Relaxed crystal structures

BeCN2 (I-42d), relaxed in r2SCAN:
{"group": "I-42d", "cell": {"a": 3.747, "c": 6.951}, "sites": [["Be", "4a", 0, 0, 0], ["C", "4b", 0, 0, 0.5], ["N", "8d", 0.2951, 0.25, 0.125]]}

BeB12N2 (R-3m), relaxed in r2SCAN:
{"group": "R-3m", "cell": {"a": 5.471, "c": 12.478}, "sites": [["B", "18h", 0.1091, 0.8909, 0.8875], ["B", "18h", 0.1736, 0.8264, 0.0235], ["N", "6c", 0, 0, 0.3766], ["Be", "3b", 0, 0, 0.5]]}

BC8N (Cc), relaxed in r2SCAN:
{"group": "Cc", "cell": {"a": 7.572, "b": 24.689, "c": 4.268, "beta": 111.9}, "sites": [["C", "4a", -0.0056, 0.0248, -0.0045], ["C", "4a", -0.0057, 0.0249, 0.329], ["C", "4a", -0.0047, 0.0747, 0.4966], ["C", "4a", -0.0048, 0.0746, 0.8293], ["C", "4a", -0.0032, 0.1244, -0.0025], ["C", "4a", -0.0031, 0.1244, 0.3307], ["C", "4a", -0.0015, 0.1742, 0.4985], ["C", "4a", -0.0015, 0.174, 0.8321], ["C", "4a", 0, 0.2236, 0], ["C", "4a", 0, 0.2239, 0.3325], ["C", "4a", 0.0013, 0.2738, 0.5006], ["C", "4a", 0.0013, 0.2733, 0.8334], ["C", "4a", 0.0026, 0.3229, -0.001], ["C", "4a", 0.0027, 0.3235, 0.334], ["C", "4a", 0.0042, 0.3729, 0.507], ["C", "4a", 0.0041, 0.3722, 0.8342], ["B", "4a", 0.0059, 0.4246, 0.0186], ["N", "4a", 0.0059, 0.4228, 0.355], ["B", "4a", 0.0068, 0.4739, 0.5246], ["N", "4a", 0.0067, 0.4756, 0.8577]]}

B5C38N5 (Cm), relaxed in r2SCAN:
{"group": "Cm", "cell": {"a": 7.58, "b": 29.624, "c": 4.269, "beta": 111.98}, "sites": [["C", "2a", 0, 0, 0], ["C", "2a", 0, 0, 0.333], ["C", "4b", 0.0005, 0.0415, 0.5002], ["C", "4b", 0.0004, 0.0415, 0.8335], ["C", "4b", 0.0017, 0.0829, 1.0011], ["C", "4b", 0.0016, 0.0829, 0.3345], ["C", "4b", 0.0034, 0.1244, 0.5026], ["C", "4b", 0.0034, 0.1243, 0.8356], ["C", "4b", 0.0052, 0.1658, 1.0039], ["C", "4b", 0.0051, 0.1658, 0.3368], ["C", "4b", 0.0065, 0.2073, 0.5045], ["C", "4b", 0.0066, 0.2071, 0.8382], ["C", "4b", 0.0077, 0.2485, 0.0056], ["C", "4b", 0.0076, 0.2487, 0.3382], ["C", "4b", 0.0086, 0.2904, 0.506], ["C", "4b", 0.0085, 0.2898, 0.8388], ["C", "4b", 0.0096, 0.3312, 1.0041], ["C", "4b", 0.0096, 0.3319, 0.3393], ["C", "4b", 0.011, 0.373, 0.5121], ["C", "4b", 0.0107, 0.3722, 0.8393], ["B", "4b", 0.0126, 0.4157, 0.0237], ["N", "4b", 0.0125, 0.4147, 0.36], ["B", "4b", 0.0136, 0.4575, 0.5295], ["N", "4b", 0.0135, 0.458, 0.8628], ["B", "2a", 0.514, 0, 0.0287], ["N", "2a", 0.5137, 0, 0.3626]]}

BC6N (Cc), no spin, relaxed in r2SCAN:
{"group": "Cc", "cell": {"a": 7.575, "b": 29.646, "c": 4.272, "beta": 111.77}, "sites": [["C", "4a", -0.0077, 0.0207, -0.0056], ["C", "4a", -0.0077, 0.0207, 0.3275], ["C", "4a", -0.0068, 0.0621, 0.4947], ["C", "4a", -0.0069, 0.0621, 0.8283], ["C", "4a", -0.0053, 0.1036, -0.0039], ["C", "4a", -0.0054, 0.1035, 0.3291], ["C", "4a", -0.0035, 0.145, 0.4976], ["C", "4a", -0.0034, 0.145, 0.8305], ["C", "4a", -0.0016, 0.1864, -0.0015], ["C", "4a", -0.0016, 0.1863, 0.3322], ["C", "4a", 0, 0.2276, 0.5], ["C", "4a", 0, 0.2278, 0.8327], ["C", "4a", 0.0013, 0.2694, 0.0007], ["C", "4a", 0.0013, 0.2689, 0.3335], ["C", "4a", 0.0025, 0.3103, 0.499], ["C", "4a", 0.0026, 0.3108, 0.8341], ["C", "4a", 0.004, 0.3519, 0.0069], ["C", "4a", 0.0038, 0.3513, 0.3342], ["B", "4a", 0.0055, 0.3948, 0.5185], ["N", "4a", 0.0055, 0.3935, 0.8548], ["B", "4a", 0.0065, 0.4362, 0.0245], ["N", "4a", 0.0063, 0.4371, 0.3575], ["B", "4a", 0.007, 0.4793, 0.5234], ["N", "4a", 0.0068, 0.4784, 0.8574]]}

B3C10N3 (Cm), relaxed in r2SCAN:
{"group": "Cm", "cell": {"a": 7.548, "b": 29.714, "c": 4.281, "beta": 111.43}, "sites": [["C", "2a", 0, 0, 0], ["C", "2a", 0, 0, 0.3336], ["C", "4b", 0.0004, 0.0413, 0.5006], ["C", "4b", 0.0004, 0.0413, 0.8335], ["C", "4b", 0.0016, 0.0826, 0.0014], ["C", "4b", 0.0016, 0.0827, 0.3343], ["C", "4b", 0.0036, 0.124, 0.5022], ["C", "4b", 0.0035, 0.1238, 0.836], ["C", "4b", 0.0061, 0.165, 0.0044], ["C", "4b", 0.006, 0.1653, 0.337], ["C", "4b", 0.0088, 0.2068, 0.5062], ["C", "4b", 0.0088, 0.2063, 0.8389], ["C", "4b", 0.0114, 0.2476, 0.0055], ["C", "4b", 0.0114, 0.2481, 0.3406], ["C", "4b", 0.0137, 0.2891, 0.5141], ["C", "4b", 0.0137, 0.2884, 0.8414], ["B", "4b", 0.0156, 0.3318, 0.0262], ["N", "4b", 0.0155, 0.3306, 0.3624], ["B", "4b", 0.0159, 0.3733, 0.5319], ["N", "4b", 0.0159, 0.3739, 0.8649], ["B", "4b", 0.0157, 0.416, 0.0304], ["N", "4b", 0.0155, 0.4154, 0.3644], ["B", "4b", 0.0152, 0.4578, 0.53], ["N", "4b", 0.0149, 0.4579, 0.864], ["B", "2a", 0.515, 0, 0.0299], ["N", "2a", 0.5147, 0, 0.3639]]}

B5C36N5 (P1), relaxed in r2SCAN:
{"group": "P1", "cell": {"a": 10.58, "b": 10.826, "c": 4.27, "alpha": 78.73, "beta": 82.3, "gamma": 62.83}, "sites": [["C", "1a", 0.0649, 0.9784, 0.9892], ["C", "1a", 0.0648, 0.9784, 0.3222], ["C", "1a", 0.935, 0.0222, 0.5106], ["C", "1a", 0.9351, 0.0222, 0.8435], ["C", "1a", 0.1944, 0.9349, 0.4674], ["C", "1a", 0.1945, 0.9349, 0.801], ["C", "1a", 0.8054, 0.066, 0.0314], ["C", "1a", 0.8053, 0.0661, 0.365], ["C", "1a", 0.3242, 0.8916, 0.9461], ["C", "1a", 0.324, 0.8917, 0.2791], ["C", "1a", 0.6756, 0.1096, 0.5531], ["C", "1a", 0.6758, 0.1097, 0.886], ["C", "1a", 0.4539, 0.8483, 0.4246], ["C", "1a", 0.4541, 0.8482, 0.7575], ["C", "1a", 0.5459, 0.153, 0.0746], ["C", "1a", 0.5456, 0.1531, 0.4076], ["C", "1a", 0.5839, 0.8046, 0.9026], ["C", "1a", 0.5834, 0.8048, 0.2365], ["C", "1a", 0.4159, 0.196, 0.596], ["C", "1a", 0.4164, 0.1959, 0.9297], ["C", "1a", 0.7129, 0.761, 0.3819], ["C", "1a", 0.7136, 0.7607, 0.7144], ["C", "1a", 0.2871, 0.2381, 0.1183], ["C", "1a", 0.2863, 0.2384, 0.4512], ["C", "1a", 0.8443, 0.7163, 0.8602], ["C", "1a", 0.8425, 0.7169, 0.1933], ["C", "1a", 0.156, 0.2804, 0.6408], ["C", "1a", 0.1577, 0.2798, 0.9733], ["C", "1a", 0.9722, 0.6725, 0.337], ["C", "1a", 0.9742, 0.6719, 0.6718], ["C", "1a", 0.0285, 0.3212, 0.1604], ["C", "1a", 0.0265, 0.3218, 0.4959], ["C", "1a", 0.1032, 0.6274, 0.8229], ["C", "1a", 0.1006, 0.6283, 0.1507], ["C", "1a", 0.8979, 0.3628, 0.6902], ["C", "1a", 0.9005, 0.362, 0.0171], ["B", "1a", 0.2372, 0.581, 0.3122], ["B", "1a", 0.7644, 0.4054, 0.2241], ["B", "1a", 0.3681, 0.5362, 0.7961], ["B", "1a", 0.6338, 0.4478, 0.7517], ["B", "1a", 0.501, 0.4915, 0.273], ["N", "1a", 0.2339, 0.5821, 0.649], ["N", "1a", 0.7676, 0.4044, 0.5599], ["N", "1a", 0.3695, 0.5358, 0.1291], ["N", "1a", 0.6324, 0.4481, 0.0852], ["N", "1a", 0.501, 0.4917, 0.607]]}

B5C36N5 (P3m1), relaxed in r2SCAN:
{"group": "P3m1", "cell": {"a": 2.465, "c": 80.696}, "sites": [["C", "1a", 0, 0, 0], ["C", "1b", "1/3", "2/3", 0], ["C", "1a", 0, 0, 0.0437], ["C", "1c", "2/3", "1/3", 0.0437], ["C", "1a", 0, 0, 0.0875], ["C", "1b", "1/3", "2/3", 0.0875], ["C", "1a", 0, 0, 0.1312], ["C", "1c", "2/3", "1/3", 0.1312], ["C", "1a", 0, 0, 0.175], ["C", "1b", "1/3", "2/3", 0.175], ["C", "1a", 0, 0, 0.2187], ["C", "1c", "2/3", "1/3", 0.2187], ["C", "1a", 0, 0, 0.2625], ["C", "1b", "1/3", "2/3", 0.2625], ["C", "1a", 0, 0, 0.3063], ["C", "1c", "2/3", "1/3", 0.3063], ["C", "1a", 0, 0, 0.3501], ["C", "1b", "1/3", "2/3", 0.3501], ["C", "1a", 0, 0, 0.3938], ["C", "1c", "2/3", "1/3", 0.3938], ["C", "1a", 0, 0, 0.4376], ["C", "1b", "1/3", "2/3", 0.4376], ["C", "1a", 0, 0, 0.4814], ["C", "1c", "2/3", "1/3", 0.4814], ["C", "1a", 0, 0, 0.5252], ["C", "1b", "1/3", "2/3", 0.5252], ["C", "1a", 0, 0, 0.569], ["C", "1c", "2/3", "1/3", 0.569], ["C", "1a", 0, 0, 0.6128], ["C", "1b", "1/3", "2/3", 0.6128], ["C", "1a", 0, 0, 0.6566], ["C", "1c", "2/3", "1/3", 0.6566], ["C", "1a", 0, 0, 0.7004], ["C", "1b", "1/3", "2/3", 0.7004], ["C", "1a", 0, 0, 0.7442], ["C", "1c", "2/3", "1/3", 0.7442], ["B", "1a", 0, 0, 0.7868], ["N", "1b", "1/3", "2/3", 0.7868], ["B", "1b", "1/3", "2/3", 0.8296], ["N", "1a", 0, 0, 0.8296], ["B", "1a", 0, 0, 0.8723], ["N", "1b", "1/3", "2/3", 0.8723], ["B", "1c", "2/3", "1/3", 0.9147], ["N", "1a", 0, 0, 0.9147], ["B", "1a", 0, 0, 0.9574], ["N", "1c", "2/3", "1/3", 0.9574]]}

B5C36N5 (Cm), relaxed in r2SCAN:
{"group": "Cm", "cell": {"a": 37.885, "b": 2.463, "c": 11.838, "beta": 130.01}, "sites": [["C", "2a", -0.1312, 0, -0.4682], ["C", "2a", 0.5562, -0.5, 0.4305], ["C", "2a", 0.5351, 0, 0.215], ["C", "2a", 0.042, 0, 0.2863], ["C", "2a", 0.0142, 0, 0], ["C", "2a", 0.5209, 0, 0.0706], ["C", "2a", 0.6498, 0, 0.367], ["C", "2a", 0.1425, 0, 0.2949], ["C", "2a", 0.1278, 0, 0.1504], ["C", "2a", 0.6205, 0, 0.0783], ["C", "2a", 0.606, 0, -0.0661], ["C", "2a", 0.0989, 0, -0.138], ["C", "2a", 0.0846, 0, -0.2821], ["C", "2a", 0.5775, 0, -0.3538], ["C", "2a", 0.5633, 0, -0.4979], ["C", "2a", 0.259, 0, 0.4489], ["C", "2a", 0.2298, 0, 0.1604], ["C", "2a", 0.7518, 0, 0.3769], ["C", "2a", 0.7371, 0, 0.2324], ["C", "2a", 0.2151, 0, 0.0159], ["C", "2a", 0.1861, 0, -0.2724], ["C", "2a", 0.7079, 0, -0.0561], ["C", "2a", 0.6933, 0, -0.2005], ["C", "2a", 0.1716, 0, -0.4167], ["C", "2a", 0.361, 0, 0.4593], ["C", "2a", 0.6644, 0, -0.4886], ["C", "2a", 0.838, 0, 0.241], ["C", "2a", 0.3455, 0, 0.3133], ["C", "2a", 0.316, 0, 0.0242], ["C", "2a", 0.8232, 0, 0.0961], ["C", "2a", 0.7946, 0, -0.1916], ["C", "2a", 0.3017, 0, -0.1198], ["C", "2a", 0.2734, 0, -0.407], ["C", "2a", 0.7805, 0, -0.3353], ["C", "2a", 0.8846, 0, -0.321], ["C", "2a", 0.3923, 0, -0.2486], ["B", "2a", 0.4505, 0, 0.3474], ["B", "2a", 0.9291, 0, 0.1276], ["B", "2a", 0.4077, 0, -0.0928], ["B", "2a", 0.9721, 0, -0.4329], ["B", "2a", 0.4934, 0, -0.2141], ["N", "2a", 0.001, 0, -0.1386], ["N", "2a", 0.9579, 0, 0.4221], ["N", "2a", 0.4363, 0, 0.2021], ["N", "2a", 0.9152, 0, -0.0177], ["N", "2a", 0.4796, 0, -0.3578]]}
